Relaxed structures from a DFT study of P substituting for Ni at the Σ5 (210)[001] symmetric tilt grain boundary in CsCl-type NiAl

They can include metastable forms and reference structures, such as a clean host or a free molecule. Learned potentials proposed many of the starting structures, and made any amorphous part.

A bicrystal and its third vector (Al88Ni87P), relaxed in r2SCAN:
176
Lattice="5.7275 6.4036 0.008 -5.7275 6.4036 -0.0069 0.0375 0.0025 28.8802" pbc="T T T"
Al -2.149 4.385 0.736
Al 0.716 4.384 0.744
Al 0.715 10.789 0.746
Al 3.578 4.384 0.753
Ni -3.576 6.164 1.597
Ni -0.716 6.163 1.599
Ni 2.143 6.164 1.604
Ni 5.008 6.164 1.612
Al 0.716 1.706 1.884
Al -2.147 8.112 1.888
Al 0.714 8.113 1.888
Al 3.577 8.111 1.884
Ni -0.717 3.598 2.625
Ni 2.145 3.602 2.637
Ni -0.716 10.004 2.638
Ni 2.149 10.006 2.637
Al -2.146 5.527 3.379
Al 0.715 5.526 3.388
Al 3.576 5.526 3.391
Al 0.717 11.93 3.383
Ni -0.718 1.101 3.911
Ni -3.579 7.507 3.91
Ni -0.714 7.51 3.929
Ni 2.146 7.509 3.918
Al -2.149 2.978 4.568
Al 0.714 2.977 4.574
Al -2.148 9.381 4.578
Al 0.718 9.383 4.579
Ni -3.577 4.877 5.251
Ni -0.717 4.873 5.253
Ni 2.145 4.87 5.259
Ni -0.716 11.282 5.255
Al -5.013 6.819 5.856
Al -2.145 6.817 5.871
Al 0.716 6.814 5.873
Al 3.577 6.817 5.865
Ni -0.72 2.321 6.473
Ni -3.585 8.717 6.471
Ni -0.711 8.726 6.496
Ni 2.151 8.716 6.486
Al -2.151 4.254 7.163
Al 0.715 4.253 7.168
Al 3.581 4.253 7.166
Al 0.718 10.658 7.16
Ni -3.588 6.198 7.789
Ni -0.715 6.186 7.809
Ni 2.153 6.188 7.805
Ni 5.012 6.197 7.802
Al 0.707 1.716 8.428
Al -2.152 8.105 8.422
Al 0.725 8.096 8.44
Al 3.582 8.114 8.435
Ni -0.718 3.657 9.08
Ni 2.16 3.652 9.073
Ni -0.709 10.014 9.051
Ni 2.131 10.047 9.079
Al 3.594 5.548 9.731
Al -2.171 5.553 9.729
Al 0.731 5.558 9.741
Al 0.708 11.951 9.722
Ni -3.589 7.486 10.337
Ni -0.723 1.073 10.393
Ni -0.735 7.447 10.388
Ni 2.178 7.455 10.387
Al -2.162 3.02 10.946
Al 0.733 3.034 10.953
Al -2.157 9.387 10.956
Al 0.723 9.361 10.975
Ni -0.715 11.239 11.608
Ni -3.638 4.884 11.696
Ni -0.726 4.925 11.656
Ni 2.211 4.915 11.713
Al -5.014 6.859 12.242
Al -2.192 6.818 12.325
Al 0.714 6.832 12.3
Al 3.653 6.805 12.366
Ni 2.12 2.356 12.812
Ni -0.708 2.453 12.76
Ni -0.765 8.744 12.822
Ni 2.232 8.681 12.82
Al 0.767 10.408 13.625
Al -2.155 4.205 13.659
Al 0.722 4.199 13.664
Al 3.589 4.189 13.683
Ni -3.682 6.047 14.093
Ni -0.714 6.101 14.082
Ni 2.111 6.094 14.1
P 5.342 6.054 14.36
Al -0.638 2.157 15.176
Al -3.517 8.418 15.172
Al -0.658 8.399 15.2
Al 2.243 8.379 15.198
Ni 3.807 6.574 15.936
Ni -2.141 6.63 16.045
Ni 0.76 6.633 16.056
Ni -4.983 6.671 16.113
Al -3.51 4.671 16.349
Al 2.213 4.702 16.331
Al -0.663 4.718 16.35
Al -0.621 11.003 16.501
Ni -2.067 2.779 17.08
Ni 0.783 2.798 17.095
Ni -2.109 9.183 17.09
Ni 0.816 9.158 17.089
Al 2.246 7.24 17.796
Al -0.663 7.267 17.833
Al -0.663 0.878 17.872
Al -3.5 7.281 17.87
Ni -2.08 5.296 18.378
Ni 0.784 5.294 18.371
Ni 3.643 5.291 18.376
Ni 0.809 11.705 18.395
Al -0.647 3.418 19.032
Al 2.216 3.418 19.042
Al -0.64 9.808 19.045
Al 2.223 9.811 19.033
Ni 0.786 1.523 19.737
Ni -2.067 7.929 19.735
Ni 0.796 7.915 19.701
Ni 3.635 7.917 19.714
Al -3.503 5.981 20.335
Al -0.642 5.976 20.319
Al 2.217 5.972 20.324
Al 5.081 5.974 20.34
Ni -2.08 4.069 20.937
Ni 0.787 4.069 20.946
Ni 0.79 10.475 20.945
Ni 3.655 4.063 20.959
Al -0.652 2.131 21.624
Al -3.507 8.536 21.631
Al -0.634 8.533 21.632
Al 2.216 8.533 21.629
Ni -4.943 6.597 22.265
Ni -2.07 6.593 22.271
Ni 0.789 6.588 22.269
Ni 3.647 6.588 22.265
Al -3.508 4.675 22.886
Al -0.645 4.671 22.885
Al 2.22 4.67 22.894
Al -0.642 11.076 22.895
Ni -2.08 2.735 23.541
Ni 0.791 9.137 23.55
Ni 0.785 2.733 23.551
Ni -2.071 9.136 23.553
Al -0.648 0.832 24.188
Al -3.507 7.235 24.189
Al -0.64 7.235 24.197
Al 2.22 7.233 24.196
Ni -2.074 5.325 24.823
Ni 0.788 5.319 24.832
Ni 3.65 5.321 24.839
Ni 0.788 11.728 24.832
Al -0.646 3.391 25.418
Al 2.219 3.39 25.427
Al -0.641 9.797 25.429
Al 2.22 9.797 25.428
Ni 0.786 1.503 26.14
Ni -2.074 7.909 26.138
Ni 0.79 7.909 26.14
Ni 3.651 7.907 26.142
Al -3.506 5.965 26.754
Al -0.643 5.965 26.752
Al 2.218 5.964 26.764
Al 5.083 5.964 26.77
Ni -2.073 4.04 27.257
Ni 0.786 4.037 27.264
Ni -2.078 10.443 27.265
Ni 0.79 10.446 27.266
Al -0.644 2.22 28.125
Al -3.507 8.624 28.124
Al -0.643 8.63 28.132
Al 2.22 8.626 28.132
Ni -4.937 6.714 28.529
Ni -2.071 6.717 28.534
Ni 0.785 6.718 28.535
Ni 3.651 6.715 28.535
